Relaxed point defects in SrCa3Ni (P-1)

Each is one defect in a periodic cell, named by the atoms that it adds and removes. Nearby atoms may have rearranged, and its site needn't be the most stable one. Unless it was free, the lattice is the bulk crystal's, which may come from another functional.

One Sr vacancy (Ca30Ni10Sr9, net moment 0.4 μB), relaxed in r2SCAN+rVV10:
49
Lattice="-1.1465 -8.7144 7.4466 -7.6435 14.2508 0.044 -19.4345 15.8115 -7.4597" pbc="T T T"
Ca -22.018 21.842 -6.679
Ca -18.384 13.53 -5.776
Ca -21.211 17.675 -5.282
Ca -22.305 25.216 -5.139
Sr -8.057 6.995 -2.757
Sr -21.828 14.111 -2.765
Sr -22.313 21.091 -2.825
Sr -15.166 14.15 -2.613
Ca -19.089 19.08 -2.272
Ca -12.178 11.958 -2.206
Ca -18.653 11.961 -2.145
Ca -22.409 17.492 -1.38
Ca -15.481 10.074 -1.303
Ca -8.517 10.406 -1.282
Ca -15.441 17.58 -1.206
Ca -18.776 15.467 -0.916
Ca -11.632 8.302 -0.815
Ca -11.89 15.555 -0.782
Ca -19.027 8.161 -0.423
Ni -13.34 6.04 -0.348
Ni -20.548 13.277 -0.298
Ni -8.939 15.005 -0.254
Ni -6.679 6.016 -0.232
Ni -13.502 13.324 -0.046
Ni -7.88 7.957 0.159
Ni -14.268 8.125 0.29
Ni -21.413 15.384 0.27
Ni -14.528 15.364 0.369
Ca -9.406 5.786 0.745
Ca -15.951 5.893 0.696
Ca -10.286 12.828 0.763
Ca -16.238 13.056 0.811
Ca -12.564 3.796 1.248
Ca -5.623 3.825 1.403
Ca -13.205 10.82 1.363
Ca -19.534 11.324 1.398
Ca -8.887 2.167 2.181
Ca -9.466 9.305 2.209
Ca -16.383 9.171 2.313
Sr -13.004 7.248 2.721
Sr -20.083 14.553 2.742
Sr -6.362 7.237 2.804
Sr -5.618 0.185 2.854
Sr -9.941 5.318 4.469
Ca -5.932 -3.622 5.214
Ca -6.591 3.466 5.293
Ca -2.44 -5.344 6.065
Ca -6.369 -0.133 6.883
Ni -8.854 4.328 6.909

One Ca vacancy (Ca29Ni10Sr10, net moment 0.1 μB), relaxed in r2SCAN+rVV10:
49
Lattice="-1.1465 -8.7144 7.4466 -7.6435 14.2508 0.044 -19.4345 15.8115 -7.4597" pbc="T T T"
Ca -22.259 21.843 -6.704
Ca -25.765 26.767 -6.052
Ca -21.61 18.12 -5.213
Ca -22.164 25.15 -5.148
Sr -18.608 15.934 -4.785
Sr -21.991 14.145 -2.761
Sr -15.179 14.145 -2.663
Sr -22.476 21.239 -2.66
Sr -7.989 7.024 -2.624
Ca -12.012 11.975 -2.242
Ca -18.696 12.138 -2.221
Ca -19.153 19.168 -2.173
Ca -15.243 10.37 -1.329
Ca -8.495 10.414 -1.269
Ca -22.377 17.577 -1.311
Ca -15.625 17.521 -1.241
Ca -11.709 8.328 -0.822
Ca -18.913 15.511 -0.834
Ca -18.648 8.465 -0.653
Ca -11.959 15.492 -0.717
Ni -20.708 13.294 -0.409
Ni -13.451 6.058 -0.263
Ni -6.565 6.118 -0.16
Ni -13.753 13.219 -0.194
Ni -0.859 0.829 0.113
Ni -14.336 8.179 0.291
Ni -7.564 8.19 0.348
Ni -21.553 15.337 0.259
Ni -14.665 15.311 0.328
Ca -16.101 5.929 0.8
Ca -9.276 5.891 0.828
Ca -16.426 13.026 0.817
Ca -9.96 12.891 0.88
Ca -12.526 3.769 1.343
Ca -5.806 3.807 1.394
Ca -13.076 10.897 1.366
Ca -9.038 2.134 2.254
Ca -16.254 9.322 2.293
Ca -9.506 9.283 2.343
Sr -20.113 13.828 2.495
Sr -5.736 0.146 2.744
Sr -12.989 7.205 2.708
Sr -6.236 7.278 2.838
Sr -9.768 5.453 4.741
Ca -5.956 -3.794 5.217
Ca -6.527 3.435 5.288
Ca -2.298 -5.282 6.371
Ca -6.136 -0.247 6.658
Ni -8.44 4.425 7.227

One Ni vacancy (Ca30Ni9Sr10, net moment 0.1 μB), relaxed in r2SCAN+rVV10:
49
Lattice="-1.1465 -8.7144 7.4466 -7.6435 14.2508 0.044 -19.4345 15.8115 -7.4597" pbc="T T T"
Ni -19.909 16.86 -7.216
Ca -22.055 21.742 -6.658
Ca -25.718 26.772 -6.11
Ca -21.739 18.017 -5.213
Ca -22.202 25.185 -5.222
Sr -18.519 15.897 -4.779
Sr -8.122 7.004 -2.675
Sr -21.941 14.011 -2.749
Sr -15.249 14.13 -2.728
Sr -22.455 21.237 -2.724
Ca -19.093 19.059 -2.358
Ca -18.722 12.021 -2.253
Ca -12.043 12.024 -2.214
Ca -22.452 17.332 -1.414
Ca -15.248 10.43 -1.332
Ca -8.547 10.407 -1.291
Ca -15.655 17.53 -1.261
Ca -18.406 8.298 -0.816
Ca -18.855 15.456 -0.811
Ca -11.846 8.241 -0.717
Ca -12.178 15.466 -0.734
Ni -20.574 13.188 -0.262
Ni -6.695 6.06 -0.233
Ni -13.906 13.204 -0.242
Ni -7.598 8.177 0.297
Ni -21.445 15.305 0.291
Ni -14.81 15.294 0.315
Ni -14.409 8.459 0.437
Ca -15.871 5.972 0.747
Ca -9.287 5.877 0.83
Ca -16.528 13.017 0.837
Ca -9.833 13.022 0.849
Ca -12.51 3.785 1.306
Ca -19.725 10.93 1.286
Ca -5.818 3.83 1.38
Ca -13.048 10.951 1.362
Ca -9.503 9.297 2.232
Ca -9.023 2.172 2.251
Ca -16.277 9.362 2.32
Sr -5.787 0.109 2.726
Sr -6.228 7.271 2.754
Sr -20.14 14.329 2.772
Sr -12.975 7.324 2.859
Sr -9.722 5.388 4.745
Ca -6.01 -3.781 5.229
Ca -6.462 3.335 5.279
Ca -2.488 -5.442 6.093
Ca -6.18 -0.383 6.645
Ni -8.383 4.47 7.207
